Relaxed structures from a DFT study of an O vacancy in amorphous In-Ga-Zn oxide (In:Ga:Zn = 3:1:1)

They can include metastable forms and reference structures, such as a clean host or a free molecule. Learned potentials proposed many of the starting structures, and made any amorphous part.

A periodic cell (Ga14In42O97Zn14, charge +2), relaxed in r2SCAN:
167
Lattice="12.9744 0 0 0 12.9744 0 0 0 12.9744" pbc="T T T"
Ga 11.939 4.23 0.004
O 9.1 6.721 0.035
O 5.357 2.769 0.089
O 2.886 7.864 0.183
O 1.531 0.806 0.341
In 3.349 1.88 0.499
O 10.042 4.184 0.519
In 0.966 6.896 0.478
O 11.867 2.402 0.635
O 4.364 0.122 0.698
O 8.112 1.424 0.754
In 10.517 11.69 0.843
O 0.284 4.975 1.053
O 12.396 10.682 1.147
O 5.99 7.456 1.236
In 1.033 12.078 1.293
In 9.954 2.211 1.44
Zn 5.104 5.583 1.408
O 11.78 7.349 1.519
In 6.231 9.614 1.467
O 2.418 10.623 1.489
In 6.909 2.924 1.579
Zn 8.966 5.42 1.607
O 6.944 4.992 1.656
Zn 3.368 7.684 2.152
O 9.482 10.448 2.154
O 10.304 0.249 2.288
O 3.444 5.727 2.275
O 6.75 11.596 2.252
O 2.859 2.32 2.456
O 1.321 7.722 2.455
In 5.293 12.957 2.481
Zn 12.187 5.69 2.581
In 12.693 9.09 2.564
O 4.368 9.248 2.741
O 8.739 3.147 2.856
Zn 6.951 6.915 2.948
O 5.788 1.905 3.044
O 8.932 6.706 3.038
In 2.434 4.167 3.188
In 8.583 12.042 3.227
O 0.484 12.846 3.192
O 7.101 8.957 3.304
Ga 3.076 10.509 3.269
O 3.564 12.335 3.481
In 9.222 8.888 3.598
Zn 11.625 0.439 3.715
O 11.071 4.709 3.801
In 2.12 0.968 3.93
O 0.728 5.157 3.892
O 1.266 10.115 3.895
O 11.337 8.69 4.063
Zn 1.468 6.862 4.222
Zn 5.322 8.752 4.433
Ga 5.145 2.541 4.63
O 8.348 0.563 4.654
O 4.051 4.045 4.697
O 6.01 6.798 4.686
In 9.031 2.55 4.819
O 1.368 2.751 4.799
In 9.738 5.923 4.826
O 3.227 7.449 4.847
O 8.978 10.669 4.848
O 11.174 1.961 4.893
O 11.611 11.902 4.939
In 12.47 3.737 5.022
Ga 0.395 11.417 4.963
O 3.767 10.282 5.195
O 3.846 1.397 5.294
O 9.069 7.818 5.539
Zn 4.163 12.405 5.467
In 4.324 5.883 5.654
O 1.621 12.603 5.685
O 6.604 2.61 5.766
O 8.593 4.456 5.789
Zn 7.373 10.58 5.824
In 2.169 9.028 5.867
O 6.002 11.969 5.913
O 0.678 7.426 5.977
In 11.679 8.218 6.032
O 6.228 9.101 6.314
In 2.684 2.902 6.443
In 7.265 7.289 6.415
O 0.408 10.104 6.374
In 10.264 11.301 6.415
In 7.355 0.557 6.527
O 11.143 6.21 6.451
Ga 7.056 4.124 6.753
O 2.549 5.131 6.924
In 11.347 1.426 7.023
O 9.202 1.812 7.064
O 12.399 3.26 7.061
O 5.926 5.622 7.116
In 4.821 10.36 7.226
Zn 0.834 6.013 7.273
O 8.367 11.701 7.305
O 10.91 9.55 7.461
Ga 2.011 12.727 7.481
O 3.307 8.998 7.622
O 3.81 12.222 7.582
O 4.317 3.413 7.669
O 1.915 1.531 7.816
O 11.493 12.438 7.756
O 8.159 6.64 8.216
In 10.205 6.122 8.304
O 6.415 0.954 8.38
In 12.851 10.242 8.363
O 7.207 3.611 8.546
Ga 3.401 4.799 8.668
O 12.746 5.636 8.789
O 1.341 11.651 8.838
Ga 5.539 2.658 8.854
In 9.085 2.43 9.109
Ga 2.647 8.312 9.139
O 5.822 10.725 9.103
O 11.315 1.797 9.233
In 12.337 3.636 9.164
O 0.816 8.469 9.163
O 3.302 6.551 9.323
Zn 10.109 9.254 9.297
In 7.752 11.738 9.288
O 10.203 4.346 9.409
In 6.632 5.758 9.394
In 4.885 12.785 9.373
O 1.947 3.873 9.481
Zn 2.489 1.976 9.634
O 10.799 7.55 9.669
O 9.101 0.244 9.87
O 4.983 4.388 9.944
In 11.143 12.737 9.894
O 4.386 1.754 10.028
O 11.576 10.626 9.991
O 8.54 9.985 10.091
In 12.72 6.994 10.37
O 1.125 0.877 10.517
O 5.865 7.431 10.635
Ga 1.839 12.165 10.575
O 3.515 8.96 10.665
In 5.742 9.494 10.83
O 3.63 11.983 10.842
O 6.536 12.586 10.978
O 8.797 2.641 11.148
O 7.56 5.35 11.183
Ga 1.596 4.287 11.259
O 12.878 3.489 11.358
In 3.733 6.903 11.41
In 9.455 4.698 11.474
O 1.563 6.088 11.5
Ga 4.781 3.882 11.743
In 8.155 0.721 11.798
O 11.412 5.8 11.868
Ga 8.797 10.028 11.94
In 12.312 10.177 11.914
O 1.263 10.989 11.882
O 11.7 12.593 12.018
O 2.95 3.404 12.086
O 12.786 8.152 12.137
In 12.912 1.391 12.151
Zn 5.1 12.219 12.227
O 10.412 9.281 12.428
O 4.889 5.576 12.45
In 7.057 6.928 12.465
O 7.289 9.154 12.462
O 8.961 11.788 12.46
In 2.946 9.898 12.572
O 5.001 10.284 12.706
Ga 10.812 7.441 12.872

A periodic cell (Ga14In42O97Zn14, charge +2), relaxed in HSE06:
167
Lattice="12.9744 0 0 0 12.9744 0 0 0 12.9744" pbc="T T T"
O 5.318 2.818 0.14
O 9.1 6.807 0.078
O 2.841 7.861 0.193
O 1.501 0.808 0.373
In 3.32 1.891 0.518
O 10.011 4.196 0.5
In 0.92 6.907 0.468
O 11.815 2.402 0.564
O 4.377 0.163 0.679
O 8.102 1.472 0.713
In 10.514 11.666 0.864
O 0.238 4.99 1.021
O 6.034 7.465 1.196
O 12.402 10.688 1.157
In 1.024 12.088 1.333
In 9.939 2.207 1.421
Zn 5.126 5.599 1.363
O 11.784 7.366 1.507
In 6.217 9.614 1.463
O 2.424 10.657 1.493
In 6.901 2.927 1.597
Zn 8.941 5.46 1.575
O 6.942 4.981 1.716
Zn 3.324 7.663 2.177
O 9.491 10.447 2.189
O 10.299 0.243 2.276
O 3.484 5.718 2.293
O 6.739 11.597 2.258
O 2.839 2.32 2.471
O 1.284 7.704 2.463
In 5.282 12.955 2.458
Zn 12.191 5.677 2.576
In 12.677 9.088 2.579
O 4.351 9.234 2.728
O 8.749 3.099 2.858
Zn 6.956 6.914 2.946
O 5.791 1.884 3.046
O 8.938 6.705 3.056
In 2.482 4.17 3.205
In 8.57 12.022 3.241
O 0.497 12.865 3.211
O 7.098 8.963 3.284
Ga 3.077 10.505 3.272
O 3.581 12.33 3.489
In 9.211 8.879 3.616
Zn 11.613 0.412 3.721
O 11.1 4.734 3.846
O 0.755 5.112 3.875
O 1.264 10.116 3.885
In 2.129 0.971 3.954
O 11.33 8.674 4.075
Zn 1.422 6.84 4.239
Zn 5.337 8.779 4.424
Ga 5.157 2.523 4.632
O 8.359 0.544 4.665
O 4.076 4.036 4.701
O 5.985 6.828 4.681
In 9.034 2.529 4.812
O 1.388 2.74 4.839
In 9.72 5.907 4.836
O 11.173 1.951 4.894
O 3.185 7.414 4.859
O 8.98 10.66 4.864
O 11.634 11.873 4.941
In 12.487 3.705 5.013
Ga 0.421 11.409 4.979
O 3.78 10.251 5.189
O 3.855 1.392 5.297
O 9.03 7.797 5.537
Zn 4.177 12.396 5.471
In 4.327 5.878 5.635
O 1.645 12.599 5.689
O 6.604 2.589 5.771
O 8.578 4.431 5.764
In 2.187 9.003 5.871
Zn 7.392 10.581 5.872
O 6.01 11.963 5.937
O 0.655 7.42 5.996
In 11.66 8.189 6.035
O 6.234 9.105 6.333
In 7.234 7.285 6.411
O 0.477 10.113 6.39
In 10.281 11.303 6.41
In 7.362 0.548 6.528
In 2.71 2.892 6.462
O 11.082 6.225 6.485
Ga 7.052 4.111 6.747
O 2.578 5.126 6.932
In 11.326 1.444 7.025
O 9.195 1.815 7.063
O 12.378 3.26 7.056
O 5.922 5.608 7.082
In 4.825 10.35 7.234
Zn 0.869 6.009 7.296
O 8.389 11.709 7.315
O 10.955 9.563 7.435
Ga 2.026 12.722 7.483
O 3.316 8.99 7.63
O 3.819 12.199 7.588
O 4.336 3.408 7.677
O 11.466 12.471 7.74
O 1.957 1.521 7.825
O 8.109 6.638 8.215
In 10.138 6.133 8.313
O 6.429 0.944 8.377
In 12.9 10.207 8.361
O 7.209 3.612 8.538
Ga 3.427 4.795 8.673
O 12.79 5.613 8.812
O 1.333 11.664 8.836
Ga 5.556 2.654 8.857
In 9.075 2.419 9.094
Ga 2.666 8.294 9.145
O 5.833 10.717 9.108
O 11.302 1.802 9.233
In 12.292 3.646 9.152
O 0.837 8.442 9.162
O 3.326 6.543 9.341
Zn 10.154 9.278 9.282
In 7.755 11.745 9.285
O 10.183 4.351 9.389
In 6.619 5.761 9.414
In 4.899 12.787 9.359
O 1.996 3.875 9.489
Zn 2.508 1.978 9.648
O 10.808 7.553 9.626
O 9.107 0.239 9.877
In 11.14 12.731 9.872
O 4.414 1.745 10.024
O 5.012 4.376 9.953
O 11.622 10.63 9.963
O 8.601 10.032 10.077
In 12.702 6.985 10.359
O 1.166 0.87 10.548
O 5.867 7.454 10.642
Ga 1.849 12.15 10.57
O 3.505 8.947 10.684
In 5.698 9.507 10.832
O 3.643 11.977 10.807
O 6.545 12.581 10.977
O 8.752 2.644 11.108
Ga 1.585 4.291 11.243
O 7.612 5.433 11.174
O 12.873 3.489 11.332
In 3.707 6.907 11.43
In 9.445 4.66 11.454
O 1.544 6.089 11.505
Ga 4.749 3.874 11.749
In 8.152 0.722 11.787
O 11.368 5.8 11.846
Ga 8.804 10.075 11.921
In 12.316 10.201 11.904
O 1.278 10.957 11.861
O 11.717 12.578 11.98
In 12.915 1.378 12.14
O 2.925 3.384 12.08
O 12.74 8.153 12.114
Zn 5.075 12.221 12.209
O 4.853 5.574 12.426
In 7.106 7.017 12.426
O 7.28 9.22 12.425
O 10.416 9.333 12.429
O 8.975 11.818 12.483
In 2.932 9.884 12.602
O 4.976 10.284 12.711
Ga 11.912 4.235 12.943
Ga 10.814 7.474 12.865

A periodic cell (Ga14In42O97Zn14, charge +2), relaxed in r2SCAN:
167
Lattice="12.9744 0 0 0 12.9744 0 0 0 12.9744" pbc="T T T"
Ga 10.633 7.386 0.017
Ga 11.939 4.25 0.062
O 8.945 6.678 0.121
O 3.004 7.774 0.176
O 1.528 0.831 0.372
In 1.084 6.84 0.543
O 4.501 0.272 0.638
In 3.314 1.925 0.566
O 10.054 4.219 0.557
O 8.011 1.51 0.73
O 11.85 2.417 0.712
O 5.13 3.162 0.657
In 10.468 11.731 0.81
O 0.276 4.973 1.109
O 12.349 10.671 1.145
O 5.83 7.423 1.2
In 1.019 12.049 1.229
Zn 5.002 5.125 1.277
In 9.899 2.191 1.37
In 6.228 9.596 1.411
O 11.757 7.347 1.496
O 2.38 10.578 1.525
Zn 8.92 5.364 1.664
In 6.911 2.897 1.845
O 6.925 4.995 1.822
Zn 3.771 7.539 1.99
O 3.366 5.655 2.101
O 9.45 10.442 2.108
O 10.264 0.254 2.294
O 6.751 11.524 2.289
In 5.285 12.882 2.448
O 2.822 2.345 2.503
O 1.315 7.734 2.461
In 12.702 9.08 2.533
Zn 12.227 5.702 2.628
O 4.394 9.22 2.718
O 8.816 3.085 2.942
Zn 6.866 6.801 2.893
O 8.92 6.655 3.088
O 0.483 12.806 3.141
O 5.935 1.692 3.236
O 7.102 8.856 3.218
In 2.534 4.194 3.326
Ga 3.075 10.441 3.27
In 8.584 12.003 3.25
In 9.182 8.853 3.505
O 3.569 12.293 3.474
Zn 11.631 0.406 3.684
In 2.115 0.992 3.89
O 11.16 4.698 3.885
O 0.785 5.18 3.954
O 11.271 8.713 3.961
O 1.268 10.058 3.971
Zn 1.453 6.93 4.223
O 4.404 4.119 4.398
Zn 5.388 8.782 4.415
Ga 5.197 2.498 4.693
O 6.007 6.836 4.707
O 8.521 0.479 4.755
In 9.748 5.832 4.828
O 11.368 1.913 4.94
In 9.259 2.454 4.883
O 1.517 2.789 4.904
O 8.999 10.603 4.858
Ga 0.472 11.496 4.884
O 11.658 11.864 4.937
In 12.609 3.74 5.082
O 3.134 7.272 5.076
O 3.84 10.166 5.144
O 3.886 1.4 5.36
Zn 4.156 12.377 5.445
O 9.143 7.762 5.546
O 1.688 12.723 5.538
In 4.415 5.763 5.671
O 8.688 4.356 5.816
O 6.563 2.523 5.943
O 0.471 7.705 5.93
In 11.307 8.255 5.934
In 2.174 9.043 5.901
Zn 7.417 10.625 5.888
O 6.008 11.987 5.975
O 6.314 9.1 6.307
In 7.282 7.268 6.391
In 10.265 11.426 6.411
In 7.416 0.558 6.572
O 11.179 6.236 6.591
O 0.86 10.614 6.616
In 2.654 2.482 6.7
Ga 7.182 4.027 6.804
O 3.185 4.504 7.003
In 11.577 1.412 7.109
O 9.351 1.781 7.079
O 12.45 3.32 7.117
O 6.038 5.505 7.094
In 4.84 10.275 7.196
O 8.399 11.695 7.349
Zn 0.198 6.589 7.413
O 10.947 9.639 7.426
O 3.664 12.054 7.435
Ga 1.8 12.336 7.399
O 3.346 8.919 7.627
O 1.501 1.181 7.813
O 11.542 12.421 7.829
O 8.123 6.713 8.231
In 10.115 6.144 8.396
In 12.805 10.218 8.396
O 6.572 0.803 8.516
O 4.091 1.912 8.65
O 7.335 3.55 8.591
Ga 3.281 4.818 8.795
O 12.864 5.659 8.96
O 0.742 8.351 8.981
O 1.377 11.474 9.033
In 9.238 2.418 9.143
Ga 2.584 8.345 9.141
O 5.739 10.755 9.073
In 4.768 12.824 9.068
Ga 5.801 2.568 9.199
In 12.406 3.668 9.214
O 11.398 1.812 9.282
In 6.563 5.769 9.342
O 3.172 6.566 9.327
Zn 10.088 9.301 9.332
In 7.711 11.809 9.337
O 10.27 4.381 9.45
O 1.854 3.771 9.473
Zn 2.311 1.825 9.552
O 10.868 7.617 9.609
O 4.903 4.375 9.659
O 9.09 0.311 9.91
In 11.11 12.747 9.984
O 8.489 9.992 10.079
O 11.554 10.62 10.053
O 0.967 0.874 10.55
In 12.713 7.021 10.508
O 5.793 7.46 10.588
Ga 1.8 12.217 10.648
O 3.431 8.986 10.664
O 3.595 12.543 10.732
In 5.71 9.54 10.812
O 6.035 2.321 11.019
O 6.528 12.456 11.007
O 7.592 5.419 11.084
O 9.063 2.647 11.22
Ga 1.682 4.163 11.309
In 3.745 6.848 11.377
O 12.898 3.521 11.454
In 9.443 4.704 11.505
O 1.666 5.947 11.603
In 7.83 0.979 11.709
O 3.116 3.146 11.837
Ga 5.015 3.668 11.759
O 11.375 5.9 11.933
Ga 8.78 10.029 11.936
In 12.328 10.148 11.961
O 1.303 11.073 12.004
O 0.238 8.271 12.105
Zn 4.99 12.256 12.123
O 11.719 12.58 12.083
In 12.866 1.412 12.225
O 4.998 5.457 12.274
In 6.932 6.888 12.443
O 7.249 9.136 12.449
O 10.412 9.155 12.353
O 8.958 11.783 12.406
In 2.866 9.775 12.625
O 4.903 10.327 12.654

A periodic cell (Ga14In42O97Zn14, charge +2), relaxed in HSE06:
167
Lattice="12.9744 0 0 0 12.9744 0 0 0 12.9744" pbc="T T T"
Ga 11.924 4.253 0.041
Ga 10.625 7.4 0.001
O 8.933 6.718 0.139
O 2.979 7.784 0.177
O 1.511 0.819 0.394
O 10.04 4.226 0.539
In 1.056 6.858 0.525
O 4.5 0.28 0.634
In 3.3 1.916 0.581
O 8.026 1.552 0.702
O 11.826 2.42 0.67
O 5.129 3.152 0.669
In 10.47 11.724 0.824
O 0.245 4.999 1.082
O 12.351 10.668 1.139
O 5.849 7.431 1.182
In 1.015 12.04 1.247
Zn 5.022 5.117 1.267
In 9.902 2.194 1.369
In 6.236 9.601 1.41
O 11.716 7.361 1.493
O 2.39 10.594 1.523
Zn 8.91 5.391 1.646
In 6.918 2.892 1.846
O 6.93 4.979 1.847
Zn 3.807 7.531 1.958
O 3.411 5.653 2.137
O 9.474 10.448 2.146
O 10.267 0.253 2.289
O 6.755 11.531 2.292
In 5.285 12.876 2.434
O 2.799 2.335 2.507
O 1.24 7.703 2.461
In 12.659 9.068 2.531
Zn 12.245 5.714 2.626
O 4.395 9.221 2.707
O 8.825 3.055 2.942
Zn 6.872 6.803 2.898
O 8.917 6.654 3.105
O 0.494 12.804 3.148
O 5.925 1.688 3.218
O 7.106 8.863 3.208
In 2.558 4.183 3.321
Ga 3.075 10.433 3.273
In 8.585 11.989 3.268
In 9.174 8.851 3.522
O 3.592 12.281 3.479
Zn 11.632 0.39 3.692
In 2.122 0.977 3.9
O 11.191 4.739 3.919
O 0.818 5.142 3.951
O 11.255 8.71 3.976
O 1.27 10.047 3.965
Zn 1.444 6.912 4.226
O 4.394 4.095 4.424
Zn 5.391 8.798 4.413
Ga 5.205 2.479 4.69
O 5.987 6.851 4.706
O 8.508 0.472 4.759
In 9.74 5.824 4.832
O 11.348 1.916 4.937
In 9.243 2.44 4.877
O 1.512 2.759 4.909
O 8.997 10.601 4.879
Ga 0.481 11.476 4.893
O 11.672 11.852 4.946
In 12.618 3.714 5.066
O 3.106 7.242 5.115
O 3.841 10.137 5.147
O 3.892 1.392 5.36
Zn 4.166 12.363 5.451
O 1.702 12.699 5.537
O 9.13 7.74 5.556
In 4.413 5.752 5.663
O 8.676 4.343 5.792
O 6.571 2.507 5.935
O 0.454 7.7 5.938
In 11.298 8.252 5.94
In 2.174 9.023 5.911
Zn 7.43 10.624 5.937
O 6.013 11.98 6.001
O 6.316 9.1 6.327
In 7.261 7.265 6.38
In 10.278 11.425 6.416
In 7.417 0.549 6.581
O 11.15 6.256 6.624
O 0.873 10.597 6.618
In 2.667 2.489 6.681
Ga 7.179 4.017 6.795
O 3.193 4.493 7.01
In 11.533 1.439 7.106
O 9.337 1.797 7.08
O 12.438 3.324 7.106
O 6.038 5.493 7.064
In 4.839 10.26 7.213
Zn 0.155 6.546 7.395
O 10.977 9.652 7.413
O 8.419 11.709 7.365
O 3.673 12.033 7.44
Ga 1.815 12.342 7.395
O 3.335 8.925 7.641
O 1.551 1.188 7.8
O 11.513 12.463 7.816
O 8.082 6.707 8.218
In 10.059 6.158 8.4
In 12.835 10.199 8.396
O 6.577 0.791 8.52
O 7.332 3.543 8.578
O 4.118 1.902 8.665
Ga 3.29 4.817 8.797
O 12.91 5.646 8.979
O 0.754 8.361 9.015
O 1.355 11.506 9.02
In 4.771 12.824 9.05
In 9.236 2.423 9.133
O 5.745 10.751 9.087
Ga 5.807 2.573 9.208
In 12.386 3.681 9.204
Ga 2.591 8.328 9.155
O 11.395 1.827 9.279
In 6.548 5.772 9.348
O 3.188 6.561 9.345
Zn 10.117 9.324 9.332
In 7.715 11.825 9.348
O 10.264 4.395 9.429
Zn 2.32 1.834 9.539
O 1.88 3.773 9.487
O 4.917 4.383 9.644
O 10.867 7.617 9.571
O 9.099 0.321 9.917
O 11.585 10.633 10.038
In 11.108 12.751 9.97
O 8.521 10.026 10.072
In 12.687 7.022 10.489
O 1.012 0.88 10.576
O 5.786 7.468 10.598
Ga 1.809 12.21 10.644
O 3.432 8.972 10.68
O 3.611 12.501 10.706
In 5.682 9.538 10.813
O 6.034 2.343 11.026
O 6.554 12.478 11.021
O 7.636 5.491 11.056
O 9.032 2.673 11.183
Ga 1.678 4.167 11.31
O 12.898 3.522 11.444
In 3.74 6.84 11.395
In 9.439 4.701 11.49
O 1.681 5.945 11.62
In 7.827 1.011 11.698
Ga 4.998 3.657 11.783
O 3.105 3.156 11.876
O 11.343 5.903 11.911
Ga 8.781 10.045 11.925
In 12.331 10.154 11.951
O 1.312 11.051 11.989
O 0.18 8.251 12.096
Zn 4.997 12.268 12.111
O 11.725 12.585 12.059
In 12.874 1.404 12.222
O 5.008 5.453 12.263
O 10.412 9.167 12.331
In 6.949 6.927 12.422
O 7.244 9.162 12.434
O 8.976 11.779 12.431
In 2.88 9.786 12.635
O 4.905 10.334 12.65

A periodic cell (Ga14In42O97Zn14, charge +2), relaxed in r2SCAN:
167
Lattice="12.9744 0 0 0 12.9744 0 0 0 12.9744" pbc="T T T"
Ga 11.961 4.264 0.011
O 9.124 6.755 0.029
O 5.376 2.818 0.101
O 2.892 7.897 0.155
O 1.556 0.831 0.341
In 3.371 1.917 0.5
O 10.067 4.226 0.533
In 0.974 6.925 0.463
O 11.888 2.437 0.64
O 4.401 0.166 0.695
O 8.143 1.451 0.777
In 10.551 11.731 0.823
O 0.314 5.005 1.06
O 12.418 10.712 1.14
O 6.047 7.501 1.31
In 1.046 12.112 1.303
Zn 5.15 5.604 1.446
In 9.982 2.262 1.462
O 11.814 7.384 1.513
In 6.23 9.655 1.517
O 2.417 10.638 1.486
In 6.937 2.954 1.589
O 6.989 5.018 1.61
Zn 8.988 5.47 1.608
Zn 3.384 7.703 2.077
O 9.505 10.482 2.133
O 10.343 0.285 2.277
O 3.494 5.759 2.314
O 6.756 11.618 2.333
In 5.299 0.02 2.491
O 2.866 2.342 2.458
O 1.356 7.739 2.455
Zn 12.238 5.734 2.596
In 12.729 9.12 2.558
O 4.353 9.249 2.749
O 8.761 3.183 2.881
O 5.801 1.939 3.046
O 8.945 6.77 3.034
Zn 6.979 6.98 3.008
In 2.456 4.189 3.191
In 8.651 12.111 3.201
O 0.479 12.873 3.201
Ga 3.057 10.528 3.274
O 7.104 9.074 3.424
O 3.555 12.36 3.46
In 9.291 8.93 3.588
Zn 11.631 0.476 3.737
O 11.108 4.765 3.808
In 2.124 0.989 3.937
O 0.774 5.199 3.917
O 1.236 10.15 3.886
O 11.377 8.707 4.065
Zn 1.539 6.907 4.225
Zn 5.044 8.568 4.497
O 8.364 0.602 4.639
Ga 5.173 2.551 4.647
O 4.055 4.04 4.712
O 6.023 6.737 4.685
O 1.382 2.771 4.804
In 9.767 5.967 4.829
O 8.933 10.707 4.822
O 11.19 2.001 4.896
In 9.033 2.585 4.855
O 3.291 7.475 4.945
In 12.49 3.768 5.033
Ga 0.36 11.444 4.964
O 11.57 11.93 4.96
Zn 7.054 10.392 5.062
O 3.71 10.308 5.173
O 3.867 1.401 5.295
Zn 4.17 12.406 5.447
O 9.079 7.848 5.525
In 4.347 5.839 5.714
O 1.602 12.617 5.689
O 6.641 2.64 5.763
O 8.625 4.507 5.812
O 6.022 11.892 5.786
In 2.163 9.078 5.929
O 0.721 7.456 5.973
In 11.723 8.272 6.046
O 6.141 9.051 6.223
In 2.702 2.916 6.448
In 7.281 7.326 6.413
O 0.368 10.115 6.368
In 10.174 11.306 6.422
In 7.376 0.475 6.498
O 11.174 6.264 6.458
Ga 7.089 4.144 6.767
O 2.56 5.144 6.934
In 11.361 1.429 7.024
O 9.229 1.847 7.061
O 12.425 3.268 7.066
O 5.961 5.647 7.142
In 4.921 10.392 7.218
Zn 0.852 6.041 7.27
O 8.404 11.808 7.375
O 10.888 9.575 7.469
Ga 2.053 12.738 7.47
O 3.336 9.097 7.648
O 3.858 12.235 7.552
O 4.34 3.459 7.665
O 1.966 1.539 7.822
O 11.505 12.433 7.765
O 8.174 6.689 8.223
O 6.393 0.966 8.315
In 10.217 6.159 8.3
In 12.816 10.326 8.357
O 7.219 3.629 8.562
Ga 3.415 4.832 8.688
Ga 5.558 2.668 8.828
O 12.772 5.664 8.788
O 1.37 11.674 8.828
In 9.105 2.457 9.11
Ga 2.656 8.382 9.142
O 0.821 8.533 9.148
O 5.849 10.753 9.121
O 11.333 1.823 9.232
In 12.347 3.665 9.162
O 3.302 6.604 9.305
Zn 10.097 9.273 9.308
In 7.784 11.763 9.315
O 10.219 4.382 9.407
In 6.652 5.792 9.403
In 4.904 12.808 9.366
O 1.968 3.895 9.486
Zn 2.517 2.002 9.64
O 10.811 7.576 9.677
O 9.114 0.292 9.908
In 11.145 12.77 9.898
O 4.415 1.783 10.02
O 4.981 4.446 9.958
O 11.563 10.657 10.006
O 8.531 9.994 10.128
In 12.744 7.037 10.351
O 1.147 0.91 10.52
Ga 1.856 12.196 10.566
O 5.886 7.466 10.655
O 3.539 9 10.67
O 3.647 12.016 10.84
In 5.775 9.526 10.851
O 6.553 12.636 10.979
O 8.818 2.686 11.155
O 7.573 5.384 11.194
Ga 1.613 4.314 11.261
O 12.896 3.518 11.36
In 3.753 6.934 11.389
In 9.473 4.736 11.48
O 1.581 6.117 11.491
In 8.171 0.767 11.814
Ga 4.808 3.943 11.761
O 11.438 5.83 11.872
In 12.332 10.205 11.91
O 1.278 11.021 11.87
Ga 8.807 10.05 11.976
O 11.716 12.632 12.022
O 2.975 3.453 12.1
O 12.803 8.182 12.125
In 12.934 1.424 12.155
Zn 5.119 12.253 12.221
O 10.432 9.312 12.438
O 4.913 5.639 12.482
In 7.067 6.95 12.496
O 7.298 9.181 12.512
O 8.965 11.819 12.473
In 2.964 9.941 12.562
O 5.017 10.322 12.728
Ga 10.836 7.471 12.865
